Relaxed structures from a DFT study of HN(CH3)2 adsorbed on Al-terminated Al3Ti(110)

They can include metastable forms and reference structures, such as a clean host or a free molecule. Learned potentials proposed many of the starting structures, and made any amorphous part.

A slab (Al66C2H7NTi18), relaxed in rev-vdW-DF2 with the first 48 atoms held:
94
Lattice="10.842 0 0 -2.7105 12.9145 0 0 0 25" pbc="T T F"
Al 1.355 2.152 6
Al 4.066 2.152 6
Al 6.776 2.152 6
Al 9.487 2.152 6
Al -1.355 6.457 6
Al 1.355 6.457 6
Al 4.066 6.457 6
Al 6.776 6.457 6
Al -1.355 10.762 6
Al 1.355 10.762 6
Al 4.066 10.762 6
Al 6.776 10.762 6
Al 0 0 7.355
Ti 2.711 0 7.355
Al 5.421 0 7.355
Ti 8.132 0 7.355
Ti 0 4.305 7.355
Al 2.71 4.305 7.355
Ti 5.421 4.305 7.355
Al 8.132 4.305 7.355
Al 0 8.61 7.355
Ti 2.711 8.61 7.355
Al 5.421 8.61 7.355
Ti 8.131 8.61 7.355
Al 1.355 2.152 8.71
Al 4.066 2.152 8.71
Al 6.776 2.152 8.71
Al 9.487 2.152 8.71
Al -1.355 6.457 8.71
Al 1.355 6.457 8.71
Al 4.066 6.457 8.71
Al 6.776 6.457 8.71
Al -1.355 10.762 8.71
Al 1.355 10.762 8.71
Al 4.066 10.762 8.71
Al 6.776 10.762 8.71
Ti 0 0 10.066
Al 2.711 0 10.066
Ti 5.421 0 10.066
Al 8.132 0 10.066
Al 0 4.305 10.066
Ti 2.71 4.305 10.066
Al 5.421 4.305 10.066
Ti 8.132 4.305 10.066
Ti 0 8.61 10.066
Al 2.711 8.61 10.066
Ti 5.421 8.61 10.066
Al 8.131 8.61 10.066
Al 1.357 2.155 11.383
Al 4.065 2.153 11.403
Al 6.772 2.151 11.384
Al 9.486 2.152 11.428
Al -1.354 6.455 11.409
Al 1.355 6.457 11.41
Al 4.069 6.46 11.407
Al 6.779 6.456 11.409
Al -1.357 10.762 11.408
Al 1.352 10.759 11.407
Al 4.066 10.762 11.41
Al 6.775 10.765 11.411
Ti 2.708 0 12.776
Ti 8.121 0.005 12.778
Ti 0.008 4.298 12.782
Ti 5.423 4.307 12.777
Ti 2.71 8.61 12.787
Ti 8.131 8.611 12.783
Al 2.719 4.323 12.947
Al 2.7 12.9 12.945
Al 10.832 0.026 12.977
Al 8.144 4.273 12.991
Al -0.001 8.609 12.961
Al 5.421 8.613 12.962
Al 6.746 2.136 14.003
Al 1.38 2.176 14.002
Al 4.063 2.153 14.051
Al -1.353 6.453 14.057
Al 1.353 6.454 14.063
Al 4.068 6.46 14.063
Al 6.78 6.459 14.059
Al -1.36 10.761 14.059
Al 1.351 10.763 14.062
Al 4.065 10.767 14.062
Al 6.771 10.77 14.061
Al 9.499 2.139 14.198
N 9.386 1.997 16.298
H 10.46 0.18 16.445
H 8.486 1.506 16.398
H 8.423 3.87 16.5
H -0.651 3.895 16.735
H 0.566 1.652 16.794
C 10.432 1.164 16.933
C 9.272 3.328 16.94
H 10.239 1.044 18.011
H 9.13 3.231 18.028

A slab (Al66C2H7NTi18), relaxed in rev-vdW-DF2 with the first 48 atoms held:
94
Lattice="10.842 0 0 -2.7105 12.9145 0 0 0 25" pbc="T T F"
Al 1.355 2.152 6
Al 4.066 2.152 6
Al 6.776 2.152 6
Al 9.487 2.152 6
Al -1.355 6.457 6
Al 1.355 6.457 6
Al 4.066 6.457 6
Al 6.776 6.457 6
Al -1.355 10.762 6
Al 1.355 10.762 6
Al 4.066 10.762 6
Al 6.776 10.762 6
Al 0 0 7.355
Ti 2.711 0 7.355
Al 5.421 0 7.355
Ti 8.132 0 7.355
Ti 0 4.305 7.355
Al 2.71 4.305 7.355
Ti 5.421 4.305 7.355
Al 8.132 4.305 7.355
Al 0 8.61 7.355
Ti 2.711 8.61 7.355
Al 5.421 8.61 7.355
Ti 8.131 8.61 7.355
Al 1.355 2.152 8.71
Al 4.066 2.152 8.71
Al 6.776 2.152 8.71
Al 9.487 2.152 8.71
Al -1.355 6.457 8.71
Al 1.355 6.457 8.71
Al 4.066 6.457 8.71
Al 6.776 6.457 8.71
Al -1.355 10.762 8.71
Al 1.355 10.762 8.71
Al 4.066 10.762 8.71
Al 6.776 10.762 8.71
Ti 0 0 10.066
Al 2.711 0 10.066
Ti 5.421 0 10.066
Al 8.132 0 10.066
Al 0 4.305 10.066
Ti 2.71 4.305 10.066
Al 5.421 4.305 10.066
Ti 8.132 4.305 10.066
Ti 0 8.61 10.066
Al 2.711 8.61 10.066
Ti 5.421 8.61 10.066
Al 8.131 8.61 10.066
Al 6.773 2.149 11.407
Al 1.354 2.155 11.41
Al 4.063 2.153 11.409
Al 9.487 2.152 11.411
Al 1.356 6.458 11.427
Al 4.07 6.459 11.383
Al 6.777 6.457 11.403
Al 9.485 6.455 11.382
Al -1.354 10.762 11.408
Al 1.356 10.759 11.412
Al 4.066 10.763 11.41
Al 6.779 10.765 11.407
Ti 2.711 -0.001 12.783
Ti 8.132 0 12.787
Ti -0.008 4.311 12.782
Ti 5.419 4.303 12.776
Ti 2.721 8.605 12.778
Ti 8.134 8.61 12.775
Al 8.123 4.286 12.947
Al 5.431 8.625 12.945
Al 0.001 0.001 12.961
Al 2.698 4.337 12.991
Al 0.01 8.583 12.976
Al 2.711 12.911 12.962
Al 9.461 6.433 14.001
Al 4.095 6.474 14.003
Al 6.773 2.15 14.063
Al 1.353 2.157 14.058
Al 4.062 2.15 14.059
Al 9.489 2.156 14.063
Al 6.779 6.457 14.051
Al -1.351 10.763 14.059
Al 1.36 10.754 14.062
Al 4.067 10.757 14.062
Al 6.78 10.761 14.062
Al 1.342 6.472 14.197
N 1.456 6.63 16.296
H 2.335 7.159 16.387
H 0.305 8.399 16.442
H 2.499 4.799 16.499
H 0.735 4.701 16.745
H -0.575 6.887 16.807
C 1.631 5.308 16.942
C 0.379 7.419 16.934
H 1.776 5.414 18.029
H 0.576 7.553 18.01

A slab (Al66C2H7NTi18), relaxed in rev-vdW-DF2 with the first 48 atoms held:
94
Lattice="10.842 0 0 -2.7105 12.9145 0 0 0 25" pbc="T T F"
Al 1.355 2.152 6
Al 4.066 2.152 6
Al 6.776 2.152 6
Al 9.487 2.152 6
Al -1.355 6.457 6
Al 1.355 6.457 6
Al 4.066 6.457 6
Al 6.776 6.457 6
Al -1.355 10.762 6
Al 1.355 10.762 6
Al 4.066 10.762 6
Al 6.776 10.762 6
Al 0 0 7.355
Ti 2.711 0 7.355
Al 5.421 0 7.355
Ti 8.132 0 7.355
Ti 0 4.305 7.355
Al 2.71 4.305 7.355
Ti 5.421 4.305 7.355
Al 8.132 4.305 7.355
Al 0 8.61 7.355
Ti 2.711 8.61 7.355
Al 5.421 8.61 7.355
Ti 8.131 8.61 7.355
Al 1.355 2.152 8.71
Al 4.066 2.152 8.71
Al 6.776 2.152 8.71
Al 9.487 2.152 8.71
Al -1.355 6.457 8.71
Al 1.355 6.457 8.71
Al 4.066 6.457 8.71
Al 6.776 6.457 8.71
Al -1.355 10.762 8.71
Al 1.355 10.762 8.71
Al 4.066 10.762 8.71
Al 6.776 10.762 8.71
Ti 0 0 10.066
Al 2.711 0 10.066
Ti 5.421 0 10.066
Al 8.132 0 10.066
Al 0 4.305 10.066
Ti 2.71 4.305 10.066
Al 5.421 4.305 10.066
Ti 8.132 4.305 10.066
Ti 0 8.61 10.066
Al 2.711 8.61 10.066
Ti 5.421 8.61 10.066
Al 8.131 8.61 10.066
Al 1.356 2.153 11.403
Al 4.065 2.155 11.382
Al 6.777 2.152 11.428
Al 9.49 2.151 11.384
Al 1.352 6.46 11.407
Al 4.066 6.458 11.409
Al 6.775 6.455 11.411
Al 9.484 6.456 11.409
Al -1.352 10.76 11.407
Al 1.357 10.762 11.409
Al 4.067 10.764 11.413
Al 6.776 10.761 11.408
Ti 2.713 0 12.776
Ti 8.142 0.005 12.777
Ti -0.002 4.307 12.777
Ti 5.413 4.298 12.782
Ti 2.711 8.612 12.785
Ti 8.132 8.608 12.784
Al 2.702 4.323 12.947
Al -2.7 12.901 12.945
Al 5.431 0.026 12.976
Al 8.119 4.274 12.99
Al 0 8.61 12.959
Al 5.422 8.612 12.963
Al 9.517 2.136 14.003
Al 4.041 2.177 14.001
Al 1.358 2.153 14.052
Al 1.354 6.46 14.064
Al 4.068 6.455 14.062
Al 6.773 6.452 14.059
Al 9.483 6.458 14.059
Al -1.352 10.763 14.062
Al 1.36 10.763 14.058
Al 4.072 10.771 14.064
Al 6.777 10.767 14.06
Al 6.763 2.139 14.195
N 6.879 1.983 16.294
H 5.727 0.214 16.444
H 7.758 1.452 16.385
H 7.923 3.813 16.494
H 6.16 3.912 16.744
H 4.848 1.726 16.806
C 5.802 1.195 16.934
C 7.055 3.305 16.939
H 5.999 1.062 18.01
H 7.202 3.199 18.026

A slab (Al66C2H7NTi18), relaxed in rev-vdW-DF2 with the first 48 atoms held:
94
Lattice="10.842 0 0 -2.7105 12.9145 0 0 0 25" pbc="T T F"
Al 1.355 2.152 6
Al 4.066 2.152 6
Al 6.776 2.152 6
Al 9.487 2.152 6
Al -1.355 6.457 6
Al 1.355 6.457 6
Al 4.066 6.457 6
Al 6.776 6.457 6
Al -1.355 10.762 6
Al 1.355 10.762 6
Al 4.066 10.762 6
Al 6.776 10.762 6
Al 0 0 7.355
Ti 2.711 0 7.355
Al 5.421 0 7.355
Ti 8.132 0 7.355
Ti 0 4.305 7.355
Al 2.71 4.305 7.355
Ti 5.421 4.305 7.355
Al 8.132 4.305 7.355
Al 0 8.61 7.355
Ti 2.711 8.61 7.355
Al 5.421 8.61 7.355
Ti 8.131 8.61 7.355
Al 1.355 2.152 8.71
Al 4.066 2.152 8.71
Al 6.776 2.152 8.71
Al 9.487 2.152 8.71
Al -1.355 6.457 8.71
Al 1.355 6.457 8.71
Al 4.066 6.457 8.71
Al 6.776 6.457 8.71
Al -1.355 10.762 8.71
Al 1.355 10.762 8.71
Al 4.066 10.762 8.71
Al 6.776 10.762 8.71
Ti 0 0 10.066
Al 2.711 0 10.066
Ti 5.421 0 10.066
Al 8.132 0 10.066
Al 0 4.305 10.066
Ti 2.71 4.305 10.066
Al 5.421 4.305 10.066
Ti 8.132 4.305 10.066
Ti 0 8.61 10.066
Al 2.711 8.61 10.066
Ti 5.421 8.61 10.066
Al 8.131 8.61 10.066
Al 1.354 2.15 11.383
Al 4.067 2.153 11.427
Al 6.78 2.154 11.384
Al 9.488 2.152 11.403
Al -1.352 6.46 11.407
Al 1.357 6.457 11.408
Al 4.067 6.455 11.411
Al 6.776 6.458 11.41
Al -1.355 10.762 11.411
Al 1.354 10.765 11.409
Al 4.064 10.763 11.409
Al 6.773 10.759 11.407
Ti 2.703 0.007 12.782
Ti 0.003 4.305 12.776
Ti 5.432 4.3 12.778
Ti 2.711 8.609 12.783
Ti 8.132 8.61 12.787
Ti 5.419 12.913 12.777
Al 8.142 4.32 12.945
Al 8.124 12.896 12.947
Al 5.409 0.032 12.991
Al 2.721 4.279 12.977
Al 0.001 8.611 12.961
Al 5.422 8.606 12.962
Al 1.331 2.129 14.002
Al 6.807 2.169 14.003
Al 9.49 2.152 14.051
Al 4.071 6.45 14.061
Al -1.351 6.457 14.062
Al 1.36 6.458 14.059
Al 6.778 6.452 14.062
Al -1.353 10.766 14.063
Al 1.353 10.767 14.057
Al 4.062 10.76 14.059
Al 6.774 10.76 14.063
Al 4.054 2.167 14.197
N 4.169 2.314 16.297
H 5.064 2.814 16.394
H 3.077 4.12 16.444
H 5.151 0.45 16.498
H 3.384 0.408 16.737
H 2.145 2.638 16.799
C 4.298 0.985 16.939
C 3.116 3.136 16.933
H 4.442 1.084 18.027
H 3.312 3.26 18.01

A slab (Al66C2H7NTi18), relaxed in rev-vdW-DF2 with the first 48 atoms held:
94
Lattice="10.842 0 0 -2.7105 12.9145 0 0 0 25" pbc="T T F"
Al 1.355 2.152 6
Al 4.066 2.152 6
Al 6.776 2.152 6
Al 9.487 2.152 6
Al -1.355 6.457 6
Al 1.355 6.457 6
Al 4.066 6.457 6
Al 6.776 6.457 6
Al -1.355 10.762 6
Al 1.355 10.762 6
Al 4.066 10.762 6
Al 6.776 10.762 6
Al 0 0 7.355
Ti 2.711 0 7.355
Al 5.421 0 7.355
Ti 8.132 0 7.355
Ti 0 4.305 7.355
Al 2.71 4.305 7.355
Ti 5.421 4.305 7.355
Al 8.132 4.305 7.355
Al 0 8.61 7.355
Ti 2.711 8.61 7.355
Al 5.421 8.61 7.355
Ti 8.131 8.61 7.355
Al 1.355 2.152 8.71
Al 4.066 2.152 8.71
Al 6.776 2.152 8.71
Al 9.487 2.152 8.71
Al -1.355 6.457 8.71
Al 1.355 6.457 8.71
Al 4.066 6.457 8.71
Al 6.776 6.457 8.71
Al -1.355 10.762 8.71
Al 1.355 10.762 8.71
Al 4.066 10.762 8.71
Al 6.776 10.762 8.71
Ti 0 0 10.066
Al 2.711 0 10.066
Ti 5.421 0 10.066
Al 8.132 0 10.066
Al 0 4.305 10.066
Ti 2.71 4.305 10.066
Al 5.421 4.305 10.066
Ti 8.132 4.305 10.066
Ti 0 8.61 10.066
Al 2.711 8.61 10.066
Ti 5.421 8.61 10.066
Al 8.131 8.61 10.066
Al 1.356 2.152 11.403
Al 4.065 2.155 11.382
Al 6.777 2.152 11.428
Al 9.49 2.151 11.384
Al 1.352 6.46 11.407
Al 4.066 6.458 11.409
Al 6.775 6.455 11.411
Al 9.484 6.456 11.409
Al -1.352 10.76 11.407
Al 1.357 10.762 11.409
Al 4.067 10.764 11.413
Al 6.776 10.761 11.408
Ti 2.713 0 12.776
Ti 8.142 0.005 12.778
Ti -0.002 4.307 12.777
Ti 5.413 4.298 12.782
Ti 2.711 8.612 12.785
Ti 8.132 8.608 12.785
Al 2.702 4.323 12.947
Al -2.7 12.901 12.945
Al 5.431 0.026 12.976
Al 8.119 4.274 12.99
Al 0 8.61 12.959
Al 5.422 8.611 12.964
Al 9.517 2.136 14.003
Al 4.041 2.177 14.001
Al 1.358 2.153 14.052
Al 1.354 6.46 14.064
Al 4.068 6.454 14.062
Al 6.773 6.452 14.059
Al 9.483 6.458 14.059
Al -1.352 10.763 14.062
Al 1.36 10.762 14.058
Al 4.072 10.771 14.064
Al 6.777 10.766 14.06
Al 6.763 2.139 14.195
N 6.88 1.978 16.294
H 5.692 0.233 16.445
H 7.748 1.431 16.381
H 7.961 3.787 16.492
H 6.201 3.921 16.745
H 4.846 1.762 16.814
C 5.79 1.211 16.937
C 7.084 3.296 16.939
H 5.988 1.073 18.012
H 7.231 3.187 18.026
